Relaxed surfaces of Ag2MgSiTe4 (I-42m)

Miller indices refer to the conventional cell with roughly a = 6.4 Å, c = 12.6 Å. A slab's termination, or an adsorbate's site, needn't be the most stable one. Unless it was free, the lattice is the bulk crystal's, which may come from another functional.

A (102) slab (10 Ag, 5 Mg, 5 Si and 20 Te atoms), relaxed in r2SCAN+rVV10:
40
Lattice="6.2672 0 0 0 17.7334 0 0 0 23.535" pbc="T T F"
Te 4.715 8.892 6.637
Te 4.495 17.545 6.995
Te 4.695 13.517 7.341
Te 4.957 4.439 7.432
Mg 3.567 6.85 7.953
Ag 3.712 10.995 7.962
Ag 3.596 2.153 8.067
Si 3.569 15.568 8.075
Ag 5.654 8.965 9.176
Ag 5.798 0.146 9.399
Te 1.564 15.731 9.494
Te 1.328 2.297 9.561
Si 0.002 4.473 9.555
Te 1.219 6.694 9.553
Mg 0.067 13.24 9.646
Te 1.576 10.906 9.676
Te 4.716 4.546 11.603
Ag 2.989 6.759 11.641
Te 4.517 9.047 11.713
Mg 3.087 2.222 11.767
Si 2.989 11.089 11.767
Te 4.517 13.13 11.822
Ag 2.989 15.418 11.894
Te 4.716 17.631 11.932
Mg 0.067 8.938 13.889
Te 1.576 11.272 13.859
Te 1.328 2.146 13.974
Te 1.564 6.446 14.041
Te 1.219 15.484 13.982
Si 0.002 17.704 13.98
Ag 5.798 4.298 14.136
Ag 5.654 13.212 14.359
Ag 3.596 2.291 15.468
Si 3.569 6.609 15.46
Ag 3.712 11.182 15.573
Mg 3.567 15.327 15.582
Te 4.957 0.005 16.103
Te 4.695 8.66 16.194
Te 4.495 4.632 16.54
Te 4.715 13.285 16.898
